Relaxed structures: Sr2AlNbO6

In Sr2AlNbO6, one Al atom in 4 was replaced by Be, Na or Rh. All runs used one cell of 40 atoms, in which the atoms and the lattice relaxed.

Be substituting for Al in Sr2AlNbO6 (Fm-3m), 1 in 4, spin-polarized, relaxed in r2SCAN (our DFT code):
40
Lattice="-0.0107 -0.011 7.8001 7.8001 0.011 -0.0107 0.011 7.7994 -0.011" pbc="T T T"
O 7.8 5.941 -0.014
O 5.946 7.785 -0.009
Be 7.532 7.526 0.253
O 7.795 7.785 1.839
Sr 1.914 1.909 1.888
Sr 5.877 1.943 1.908
O 3.909 3.901 1.898
Sr 1.948 5.87 1.909
O 3.932 0.007 1.974
O 0.011 3.931 1.974
Sr 5.826 5.819 1.96
O 1.998 -0.001 3.849
O 0.008 1.993 3.845
Al 3.906 0 3.88
O 5.812 0.007 3.853
O 3.901 1.913 3.884
Al 0.005 3.9 3.88
O 1.918 3.899 3.882
Nb 3.888 3.882 3.898
O 5.888 3.901 3.877
O 0.009 5.806 3.857
O 3.91 5.882 3.876
Nb 0.008 7.792 3.875
O 0.003 0.002 5.775
O 3.937 -0.001 5.788
O 0.007 3.926 5.787
Sr 5.876 5.87 5.838
Sr 1.898 1.894 5.887
Sr 5.898 1.909 5.871
O 3.903 3.899 5.867
Sr 1.913 5.893 5.872
O 2.011 0.002 7.782
O -0.002 2.004 7.788
O 3.941 1.993 7.777
Nb -0.002 3.894 7.788
O 1.998 3.926 7.779
Al 3.906 3.9 7.78
O 5.812 3.931 7.775
O 3.928 5.806 7.777
Nb 3.911 7.792 7.777

Be substituting for Al in Sr2AlNbO6 (Fm-3m), 1 in 4, spin-polarized, relaxed in PBEsol (our DFT code):
40
Lattice="-0.0054 -0.0054 7.7619 7.7619 0.0054 -0.0054 0.0054 7.762 -0.0054" pbc="T T T"
O 7.757 5.901 -0.005
O 5.905 7.753 -0.005
Be 7.574 7.568 0.179
O 7.758 7.753 1.847
Sr 1.906 1.901 1.885
Sr 5.849 1.924 1.904
O 3.888 3.882 1.892
Sr 1.929 5.844 1.904
Sr 5.817 5.812 1.936
O 3.907 0.003 1.967
O 0.008 3.902 1.967
O 1.987 0.001 3.843
O 5.785 0.003 3.845
O 0.006 1.982 3.844
O 0.008 5.78 3.845
Al 3.887 0 3.866
O 3.884 1.902 3.868
Al 0.005 3.882 3.866
O 1.907 3.88 3.868
Nb 3.873 3.868 3.879
O 5.86 3.882 3.865
O 3.888 5.855 3.865
Nb 0.005 7.757 3.863
O 3.909 0.001 5.766
Sr 5.867 1.901 5.847
O 0.006 3.905 5.766
O 3.885 3.88 5.845
Sr 5.849 5.844 5.823
Sr 1.906 5.862 5.847
O 0.005 7.757 5.777
Sr 1.892 1.887 5.86
O 3.909 1.982 7.747
O 1.987 3.905 7.747
Al 3.887 3.882 7.748
O 5.785 3.902 7.744
O 3.908 5.78 7.744
O 1.975 7.757 7.747
Nb 3.889 7.757 7.748
O 0.001 1.965 7.752
Nb 0 3.879 7.753

Be substituting for Al in Sr2AlNbO6 (Fm-3m), 1 in 4, spin-polarized, relaxed in r2SCAN+rVV10 (our DFT code):
40
Lattice="-0.0086 -0.0085 7.7737 7.7737 0.0085 -0.0086 0.0085 7.7734 -0.0085" pbc="T T T"
O 7.769 5.917 -0.008
O 5.922 7.764 -0.008
Be 7.537 7.531 0.224
O 7.769 7.764 1.839
Sr 1.91 1.905 1.886
Sr 5.855 1.934 1.906
O 3.894 3.889 1.892
Sr 5.814 5.809 1.947
Sr 1.939 5.85 1.906
O 3.916 0.004 1.97
O 0.009 3.911 1.97
O 1.993 0.002 3.842
O 5.791 0.004 3.845
O 0.005 1.987 3.842
O 0.01 5.786 3.845
Al 3.892 0 3.869
O 3.89 1.904 3.871
Al 0.005 3.887 3.869
O 1.909 3.884 3.872
Nb 3.877 3.871 3.885
O 5.87 3.889 3.868
O 3.893 5.864 3.868
Nb 0.007 7.767 3.866
O 0.002 -0.003 5.772
O 3.919 0.002 5.769
O 0.006 3.914 5.769
Sr 5.855 5.85 5.822
Sr 1.897 1.892 5.865
Sr 5.875 1.905 5.851
O 3.889 3.884 5.852
Sr 1.91 5.87 5.851
O 1.989 -0.003 7.759
O 0.002 1.984 7.759
O 3.919 1.987 7.756
Nb -0.002 3.881 7.763
O 1.992 3.914 7.755
Al 3.892 3.887 7.756
O 5.791 3.911 7.752
O 3.916 5.786 7.751
Nb 3.895 7.767 7.754

Na substituting for Al in Sr2AlNbO6 (Fm-3m), 1 in 4, spin-polarized, relaxed in r2SCAN (our DFT code):
40
Lattice="-0.0191 0.0132 7.9282 7.8456 -0.0203 -0.019 -0.0203 7.9322 0.0132" pbc="T T T"
Nb 7.773 4 0.006
O 5.839 4.141 0.033
Na 7.815 7.891 0.019
O 2.155 0.077 0.544
Sr 1.89 2.075 1.995
O 3.9 3.927 1.97
O 0.014 3.99 2.02
Sr 1.96 5.909 1.966
Sr 5.84 5.966 2.028
O 4.126 0.022 2.116
O 7.412 0.065 2.089
Sr 5.894 2.03 2.063
O 1.957 7.904 3.8
O 5.895 3.923 3.913
Al 7.822 3.978 3.937
O 7.785 5.914 3.904
Nb 0.025 7.933 3.926
Al 3.852 0.025 3.99
O 3.813 1.972 3.999
O 0.034 2.06 3.958
O 1.901 4.022 4.01
Nb 3.897 3.958 3.978
O 3.895 5.965 4.018
O 5.715 0.049 4.091
O 7.727 0.021 5.792
Sr 5.984 2.029 5.85
O 3.615 0.041 5.932
Sr 1.82 2.091 5.911
O 7.766 4.007 5.868
Sr 1.894 5.877 5.909
Sr 5.907 5.935 5.856
O 3.981 3.924 5.963
Nb 3.898 0.101 7.835
O 4.197 2 7.904
O 0.032 2.135 7.856
O 2.082 3.826 7.885
Al 3.943 3.943 7.909
O 0.386 5.841 7.891
O 3.674 5.824 7.904
O 5.631 7.362 7.861

Na substituting for Al in Sr2AlNbO6 (Fm-3m), 1 in 4, spin-polarized, relaxed in PBEsol (our DFT code):
40
Lattice="-0.0079 0.0179 7.8859 7.8264 -0.0176 -0.0079 -0.0176 7.8763 0.0179" pbc="T T T"
Nb 7.763 3.956 0.027
O 0.44 5.779 0.029
Na 7.794 7.828 0.048
O 5.826 4.15 0.06
O 2.1 0.129 0.476
Sr 1.926 2.043 2.006
Sr 5.836 2.014 2.05
O 0.023 3.876 2.016
O 3.87 3.932 1.962
Sr 1.994 5.903 1.96
Sr 5.816 5.959 1.999
O 4.121 0.009 2.06
O 7.372 0.113 2.087
O 1.961 7.848 3.742
O 7.76 5.867 3.833
O 3.823 1.96 3.949
O 5.881 3.888 3.899
Al 7.808 3.951 3.936
Nb 0.018 7.884 3.925
Al 3.881 0.025 3.952
O 0.049 2.039 4.01
Nb 3.89 3.943 3.968
O 1.907 4.004 4.003
O 3.918 5.94 3.998
O 5.759 0.059 4.17
Sr 5.878 5.902 5.843
O 0.041 7.809 5.824
O 3.62 0.062 5.897
Sr 1.841 2.031 5.918
Sr 5.935 2.004 5.856
O 3.976 3.909 5.944
O 7.748 4.04 5.855
Sr 1.904 5.874 5.908
O 7.754 2.08 7.713
Nb 3.895 0.082 7.829
O 2.045 3.726 7.848
O 5.676 7.369 7.79
O 4.197 2.004 7.878
Al 3.919 3.945 7.883
O 3.661 5.83 7.865

Na substituting for Al in Sr2AlNbO6 (Fm-3m), 1 in 4, spin-polarized, relaxed in r2SCAN+rVV10 (our DFT code):
40
Lattice="-0.0194 0.0147 7.9049 7.82 -0.0201 -0.0194 -0.0201 7.9064 0.0147" pbc="T T T"
Nb 7.749 3.989 0.004
O 5.817 4.131 0.035
Na 7.79 7.866 0.022
O 2.138 0.079 0.54
Sr 5.877 2.025 2.046
Sr 1.886 2.068 1.991
O 3.882 3.915 1.96
O 0.014 3.984 2.017
Sr 1.951 5.893 1.967
Sr 5.822 5.944 2.019
O 4.109 0.024 2.101
O 7.386 0.057 2.078
O 1.953 7.876 3.784
O 0.035 2.054 3.942
O 5.877 3.908 3.901
Al 7.796 3.965 3.926
O 7.757 5.892 3.901
Nb 0.021 7.909 3.918
Al 3.843 0.023 3.976
O 3.801 1.963 3.987
Nb 3.885 3.944 3.967
O 1.893 4.01 4.001
O 3.888 5.951 4.001
O 5.703 0.05 4.086
O 7.722 0.026 5.782
Sr 5.958 2.016 5.839
Sr 5.885 5.916 5.842
O 3.604 0.04 5.91
Sr 1.816 2.075 5.898
O 3.967 3.917 5.949
O 7.737 3.988 5.853
Sr 1.888 5.867 5.889
Nb 3.885 0.098 7.816
O 0.026 2.124 7.849
O 5.626 7.352 7.835
O 4.176 1.999 7.878
O 2.067 3.815 7.861
Al 3.926 3.934 7.888
O 0.385 5.83 7.867
O 3.661 5.812 7.882

Na substituting for Al in Sr2AlNbO6 (Fm-3m), 1 in 4, spin-polarized, relaxed in HSE06 (our DFT code):
40
Lattice="-0.0228 0.0119 7.9452 7.7915 -0.0242 -0.0228 -0.0241 7.9493 0.0119" pbc="T T T"
Nb 7.736 3.998 -0.007
O 5.8 4.185 0.021
Na 7.756 7.898 0.017
O 2.188 0.096 0.613
Sr 1.861 2.108 2.007
O 3.876 3.928 1.98
O 0.008 4.032 2.018
Sr 1.91 5.919 1.988
Sr 5.813 5.95 2.042
O 4.088 0.036 2.112
O 7.358 0.025 2.102
Sr 5.897 2.047 2.05
O 1.935 7.918 3.777
Nb 0.028 0.007 3.93
O 0.025 2.065 3.934
O 5.85 3.932 3.92
Al 7.765 3.984 3.936
O 7.727 5.928 3.942
Al 3.827 0.032 4.021
O 3.776 1.99 4.018
O 1.885 4.031 4.005
Nb 3.867 3.962 3.981
O 3.862 5.964 4.016
O 5.667 0.049 4.127
O 7.764 0.056 5.797
Sr 5.956 2.035 5.834
Sr 5.878 5.93 5.841
Sr 1.78 2.11 5.916
O 7.72 3.982 5.877
Sr 1.854 5.88 5.89
O 3.537 0.044 5.955
O 3.945 3.945 5.961
Nb 3.863 0.124 7.821
O 4.224 1.985 7.898
O 7.699 2.118 7.897
O 2.063 3.774 7.902
Al 3.904 3.924 7.914
O 0.395 5.841 7.886
O 3.658 5.862 7.924
O 5.531 7.285 7.872

Rh substituting for Al in Sr2AlNbO6 (Fm-3m), 1 in 4, relaxed in r2SCAN (our DFT code):
40
Lattice="-0.0042 -0.0045 7.8283 7.8259 -0.004 -0.0042 -0.004 7.8267 -0.0045" pbc="T T T"
O 3.796 1.996 0.028
O 5.826 3.799 0.025
O 7.697 5.845 0.096
O 1.973 7.705 0.105
O 3.873 3.945 1.92
O 7.709 0.105 1.972
Sr 1.956 1.961 1.955
Sr 5.844 1.97 1.962
O 0.031 3.816 1.99
Sr 1.963 5.849 1.965
Sr 5.848 5.855 1.969
O 4.01 7.794 1.986
O 1.991 0.04 3.805
O 0.031 5.831 3.808
Al 3.908 -0.002 3.909
Nb 7.821 -0.004 3.906
O 3.947 1.925 3.876
O 1.921 3.874 3.943
Nb 3.906 3.911 3.906
O 5.892 3.948 3.87
Al 7.819 3.909 3.904
O 3.866 5.897 3.937
O 7.782 1.992 4.004
O 5.822 7.783 4.007
O 3.803 0.029 5.827
Sr 1.965 1.967 5.843
Sr 5.85 1.974 5.847
O 7.782 4.007 5.822
O 0.104 7.718 5.84
O 3.94 3.877 5.892
Sr 1.968 5.853 5.85
Sr 5.857 5.862 5.858
O 5.84 0.117 7.708
O 0.116 1.977 7.717
Nb 3.906 -0.004 7.823
Rh 7.819 -0.006 7.821
Al 3.904 3.909 7.82
Nb 7.817 3.907 7.818
O 1.987 4.024 7.787
O 4.017 5.827 7.785

Rh substituting for Al in Sr2AlNbO6 (Fm-3m), 1 in 4, relaxed in PBEsol (our DFT code):
40
Lattice="-0.0071 -0.0076 7.7988 7.7942 -0.0065 -0.0071 -0.0065 7.7956 -0.0076" pbc="T T T"
O 3.755 1.985 0.042
O 5.802 3.756 0.04
O 7.639 5.826 0.108
O 1.956 7.648 0.12
Sr 1.943 1.949 1.943
O 3.837 3.945 1.91
O 7.657 0.118 1.956
Sr 5.817 1.961 1.952
O 0.048 3.781 1.98
Sr 1.952 5.821 1.957
Sr 5.819 5.829 1.961
O 4.011 7.744 1.973
O 1.981 0.062 3.77
O 3.954 1.915 3.843
O 5.866 3.954 3.833
O 0.052 5.807 3.773
Al 3.891 -0.005 3.892
Nb 7.788 -0.008 3.889
O 1.91 3.832 3.944
Nb 3.888 3.893 3.889
Al 7.785 3.89 3.885
O 3.822 5.871 3.934
O 7.723 1.979 4.004
O 5.795 7.723 4.007
O 3.764 0.042 5.804
Sr 1.957 1.956 5.816
Sr 5.824 1.965 5.82
O 7.727 4.005 5.797
Sr 1.959 5.825 5.825
Sr 5.833 5.837 5.834
O 0.119 7.667 5.821
O 3.939 3.841 5.867
O 5.82 0.137 7.657
O 0.137 1.96 7.669
O 1.974 4.03 7.737
O 4.021 5.8 7.735
Nb 3.888 -0.009 7.792
Rh 7.785 -0.012 7.788
Al 3.884 3.889 7.788
Nb 7.781 3.886 7.784

Rh substituting for Al in Sr2AlNbO6 (Fm-3m), 1 in 4, relaxed in vdW-DF3-opt1 (Quantum ESPRESSO):
40
Lattice="-0.0094 -0.0098 7.8115 7.8085 -0.009 -0.0094 -0.009 7.8095 -0.0098" pbc="T T T"
O 3.749 1.987 0.046
O 5.812 3.749 0.041
O 7.638 5.832 0.128
O 1.958 7.648 0.137
Sr 1.942 1.947 1.942
O 3.839 3.955 1.91
O 7.651 0.139 1.958
Sr 5.823 1.964 1.953
O 0.051 3.765 1.982
Sr 1.953 5.826 1.959
Sr 5.826 5.838 1.964
O 4.034 7.751 1.972
O 1.982 0.061 3.757
O 3.959 1.915 3.842
O 5.874 3.957 3.832
O 0.049 5.817 3.755
Al 3.897 -0.007 3.898
Nb 7.801 -0.012 3.893
Nb 3.893 3.897 3.893
Al 7.797 3.893 3.888
O 3.826 5.879 3.943
O 7.736 1.978 4.03
O 1.911 3.837 3.953
O 5.803 7.734 4.028
O 3.751 0.044 5.813
Sr 1.959 1.957 5.822
Sr 5.832 1.968 5.826
O 7.734 4.029 5.803
Sr 1.963 5.831 5.832
Sr 5.843 5.848 5.844
O 0.135 7.656 5.828
O 3.947 3.84 5.875
O 5.827 0.147 7.648
O 0.147 1.962 7.657
O 1.973 4.046 7.745
O 4.037 5.808 7.739
Nb 3.892 -0.012 7.803
Rh 7.797 -0.017 7.799
Al 3.888 3.893 7.798
Nb 7.792 3.888 7.794

Rh substituting for Al in Sr2AlNbO6 (Fm-3m), 1 in 4, relaxed in r2SCAN+rVV10 (our DFT code):
40
Lattice="-0.0048 -0.0052 7.8074 7.8048 -0.0045 -0.0048 -0.0045 7.8057 -0.0052" pbc="T T T"
O 3.783 1.991 0.028
O 5.809 3.785 0.026
O 7.672 5.831 0.097
O 1.965 7.681 0.106
Sr 1.949 1.954 1.949
O 3.861 3.936 1.913
O 7.685 0.106 1.965
Sr 5.828 1.964 1.956
O 0.032 3.802 1.986
Sr 1.956 5.832 1.959
Sr 5.831 5.839 1.963
O 4.001 7.771 1.981
O 1.987 0.041 3.792
O 0.032 5.813 3.795
Al 3.898 -0.003 3.898
Nb 7.8 -0.005 3.895
O 3.938 1.918 3.864
O 1.913 3.861 3.933
Nb 3.895 3.9 3.895
O 5.877 3.939 3.857
Al 7.798 3.898 3.893
O 3.853 5.882 3.927
O 7.758 1.987 3.996
O 5.804 7.759 3.998
O 3.789 0.029 5.809
Sr 1.959 1.961 5.827
Sr 5.834 1.968 5.831
O 7.758 3.998 5.804
Sr 1.962 5.836 5.834
Sr 5.841 5.846 5.842
O 0.106 7.694 5.826
O 3.93 3.865 5.878
O 5.825 0.119 7.684
O 0.118 1.97 7.693
Nb 3.895 -0.005 7.801
Rh 7.798 -0.008 7.799
Al 3.893 3.897 7.799
Nb 7.795 3.895 7.796
O 1.982 4.015 7.764
O 4.008 5.809 7.762

Rh substituting for Al in Sr2AlNbO6 (Fm-3m), 1 in 4, relaxed in HSE06 (our DFT code):
40
Lattice="-0.0028 -0.003 7.808 7.807 -0.0027 -0.0028 -0.0027 7.8073 -0.003" pbc="T T T"
O 3.8 1.985 0.026
O 5.819 3.802 0.024
O 7.693 5.828 0.088
O 1.973 7.701 0.096
O 3.868 3.934 1.923
O 7.702 0.097 1.972
Sr 1.953 1.958 1.952
Sr 5.833 1.965 1.958
O 0.029 3.814 1.979
Sr 1.96 5.837 1.96
Sr 5.837 5.842 1.964
O 3.993 7.778 1.977
O 1.98 0.037 3.805
O 0.029 5.824 3.807
Al 3.9 -0.001 3.899
Nb 7.803 -0.002 3.898
O 3.935 1.928 3.869
O 1.924 3.869 3.93
Nb 3.898 3.903 3.898
O 5.873 3.937 3.865
Al 7.802 3.902 3.896
O 3.862 5.877 3.926
O 7.768 1.982 3.988
O 5.816 7.769 3.99
O 3.803 0.028 5.819
Sr 1.96 1.964 5.831
Sr 5.837 1.969 5.836
O 7.768 3.991 5.816
Sr 1.964 5.841 5.837
Sr 5.843 5.848 5.843
O 0.095 7.709 5.823
O 3.929 3.872 5.872
O 5.823 0.105 7.7
O 0.104 1.978 7.707
Nb 3.898 -0.002 7.803
Rh 7.802 -0.004 7.802
Al 3.897 3.901 7.802
Nb 7.8 3.9 7.8
O 1.978 4.004 7.771
O 3.997 5.821 7.769
